Relaxed crystal structures

TlInSe2 (Fd-3m), relaxed in r2SCAN:
{"group": "Fd-3m", "origin": 2, "cell": {"a": 11.982}, "sites": [["Tl", "16c", 0, 0, 0], ["In", "16d", 0.5, 0.5, 0.5], ["Se", "32e", 0.2641, 0.2641, 0.2641]]}

NaCaPbInSe4 (Imma), relaxed in r2SCAN:
{"group": "Imma", "cell": {"a": 8.429, "b": 8.371, "c": 11.642}, "sites": [["In", "4a", 0, 0, 0], ["Pb", "4b", 0, 0, 0.5], ["Ca", "4c", 0.25, 0.25, 0.25], ["Na", "4d", 0.25, 0.25, 0.75], ["Se", "8h", 0, 0.0041, 0.2363], ["Se", "8i", 0.2325, 0.25, -0.001]]}

NaCaPbInSe4 (C2/c), relaxed in r2SCAN:
{"group": "C2/c", "cell": {"a": 14.464, "b": 8.417, "c": 14.47, "beta": 108.75}, "sites": [["Na", "4c", 0.25, 0.25, 0], ["Na", "4e", 0, 0.7503, 0.25], ["Ca", "4d", 0.25, 0.25, 0.5], ["Ca", "4e", 0, 0.249, 0.25], ["Pb", "8f", 0.2411, 0.4989, 0.7519], ["In", "4a", 0, 0, 0], ["In", "4b", 0, 0.5, 0], ["Se", "8f", 0.1116, 0.0031, 0.3881], ["Se", "8f", 0.1159, 0.2649, 0.1155], ["Se", "8f", 0.1156, 0.2649, 0.6156], ["Se", "8f", 0.1235, 0.494, 0.3768]]}

Na2BiInSe4 (P2/c), relaxed in r2SCAN:
{"group": "P2/c", "cell": {"a": 7.233, "b": 8.285, "c": 7.218, "beta": 110}, "sites": [["In", "2e", 0, 0.1319, 0.25], ["Bi", "2f", 0.5, 0.3768, 0.25], ["Na", "2f", 0.5, 0.8746, 0.25], ["Na", "2e", 0, 0.6245, 0.25], ["Se", "4g", 0.2233, 0.88, 0.5269], ["Se", "4g", 0.2551, 0.3702, 0.4957]]}

Na2YInSe4 (P2/c), relaxed in r2SCAN:
{"group": "P2/c", "cell": {"a": 7.145, "b": 8.218, "c": 7.165, "beta": 109.62}, "sites": [["In", "2e", 0, 0.1243, 0.25], ["Y", "2f", 0.5, 0.3835, 0.25], ["Na", "2f", 0.5, 0.8764, 0.25], ["Na", "2e", 0, 0.6239, 0.25], ["Se", "4g", 0.2271, 0.8756, 0.5276], ["Se", "4g", 0.2627, 0.3722, 0.4936]]}

LiCaPbInSe4 (Imma), relaxed in r2SCAN:
{"group": "Imma", "cell": {"a": 8.364, "b": 8.256, "c": 11.468}, "sites": [["In", "4a", 0, 0, 0], ["Pb", "4b", 0, 0, 0.5], ["Ca", "4c", 0.25, 0.25, 0.25], ["Li", "4d", 0.25, 0.25, 0.75], ["Se", "8h", 0, -0.0041, 0.2378], ["Se", "8i", 0.2325, 0.25, -0.0077]]}

NaPbMgInSe4 (P2/m), relaxed in r2SCAN:
{"group": "P2/m", "cell": {"a": 6.947, "b": 4.084, "c": 7.227, "beta": 107.71}, "sites": [["In", "1a", 0, 0, 0], ["Pb", "1g", 0.5, 0, 0.5], ["Mg", "1e", 0.5, 0.5, 0], ["Na", "1f", 0, 0.5, 0.5], ["Se", "2m", 0.2588, 0, 0.7831], ["Se", "2n", 0.2419, 0.5, 0.2233]]}

NaPbMgInSe4 (Imma), relaxed in r2SCAN:
{"group": "Imma", "cell": {"a": 8.222, "b": 8.297, "c": 11.435}, "sites": [["In", "4a", 0, 0, 0], ["Pb", "4b", 0, 0, 0.5], ["Mg", "4c", 0.25, 0.25, 0.25], ["Na", "4d", 0.25, 0.25, 0.75], ["Se", "8h", 0, 0.0199, 0.2382], ["Se", "8i", 0.2336, 0.25, 0.0085]]}

KNaPb2Mg2In2Se8 (C2/m), relaxed in r2SCAN:
{"group": "I2/m", "cell": {"a": 8.263, "b": 8.414, "c": 11.535, "beta": 89.53}, "sites": [["Mg", "2a", 0, 0, 0], ["Mg", "2d", 0.5, 0, 0], ["Na", "2c", 0, 0, 0.5], ["K", "2b", 0.5, 0, 0.5], ["In", "4e", 0.25, 0.25, 0.25], ["Pb", "4f", 0.25, 0.25, 0.75], ["Se", "8j", 0.2553, 0.2237, 0.0124], ["Se", "4i", 0.0161, 0, 0.2413], ["Se", "4i", 0.4844, 0, 0.2337]]}

KNa2Pb3Mg3In3Se12 (Imma), no spin, relaxed in r2SCAN:
{"group": "Imma", "cell": {"a": 24.763, "b": 8.369, "c": 11.5}, "sites": [["K", "4d", 0.25, 0.25, 0.75], ["Na", "8i", 0.0822, 0.25, 0.751], ["Mg", "4c", 0.25, 0.25, 0.25], ["Mg", "8i", 0.082, 0.25, 0.2508], ["In", "4a", 0, 0, 0], ["In", "8f", 0.3345, 0, 0], ["Pb", "4b", 0, 0, 0.5], ["Pb", "8f", 0.166, 0, 0], ["Se", "8h", 0, 0.0209, 0.2379], ["Se", "16j", 0.3367, 0.0254, 0.2378], ["Se", "8i", 0.0776, 0.25, 0.0085], ["Se", "8i", 0.2557, 0.25, 0.018], ["Se", "8i", 0.412, 0.25, 0.0064]]}

KNa2Pb3Mg3In3Se12 (Imma), relaxed in r2SCAN:
{"group": "Imma", "cell": {"a": 24.763, "b": 8.368, "c": 11.5}, "sites": [["K", "4d", 0.25, 0.25, 0.75], ["Na", "8i", 0.0821, 0.25, 0.7505], ["Mg", "4c", 0.25, 0.25, 0.25], ["Mg", "8i", 0.082, 0.25, 0.2506], ["In", "4a", 0, 0, 0], ["In", "8f", 0.3345, 0, 0], ["Pb", "4b", 0, 0, 0.5], ["Pb", "8f", 0.1661, 0, 0], ["Se", "8h", 0, 0.0207, 0.2378], ["Se", "16j", 0.3367, 0.0255, 0.2379], ["Se", "8i", 0.0777, 0.25, 0.0084], ["Se", "8i", 0.2558, 0.25, 0.018], ["Se", "8i", 0.412, 0.25, 0.0066]]}

NaPbMgInSe4 (Imma), relaxed in r2SCANh:
{"group": "Imma", "cell": {"a": 8.215, "b": 8.283, "c": 11.405}, "sites": [["In", "4a", 0, 0, 0], ["Pb", "4b", 0, 0, 0.5], ["Mg", "4c", 0.25, 0.25, 0.25], ["Na", "4d", 0.25, 0.25, 0.75], ["Se", "8h", 0, 0.0199, 0.2379], ["Se", "8i", 0.2332, 0.25, 0.0086]]}

KNa2Pb3Mg3In3Se12 (P2/m), relaxed in r2SCAN:
{"group": "P2/m", "cell": {"a": 7.036, "b": 12.197, "c": 7.37, "beta": 108.49}, "sites": [["In", "1a", 0, 0, 0], ["In", "2i", 0, 0.3353, 0], ["K", "1g", 0.5, 0, 0.5], ["Na", "2l", 0.5, 0.3354, 0.5], ["Mg", "1e", 0.5, 0.5, 0], ["Mg", "2j", 0.5, 0.1693, 0], ["Pb", "1f", 0, 0.5, 0.5], ["Pb", "2k", 0, 0.1697, 0.5], ["Se", "2m", 0.2569, 0, 0.7923], ["Se", "4o", 0.2642, 0.3341, 0.7804], ["Se", "2n", 0.2407, 0.5, 0.2164], ["Se", "4o", 0.2375, 0.1728, 0.214]]}

KNa2Pb3Mg3In3Se12 (I222), relaxed in r2SCAN:
{"group": "I222", "cell": {"a": 7.652, "b": 7.703, "c": 20.588}, "sites": [["K", "2a", 0, 0, 0], ["Na", "4i", 0, 0, 0.3362], ["Pb", "2c", 0, 0, 0.5], ["Pb", "4i", 0, 0, 0.1702], ["In", "2d", 0, 0.5, 0], ["In", "4j", 0, 0.5, 0.3331], ["Mg", "2b", 0.5, 0, 0], ["Mg", "4j", 0, 0.5, 0.1664], ["Se", "8k", 0.1867, 0.6762, 0.0838], ["Se", "8k", 0.8146, 0.6793, 0.25], ["Se", "8k", 0.1794, 0.6836, 0.4153]]}
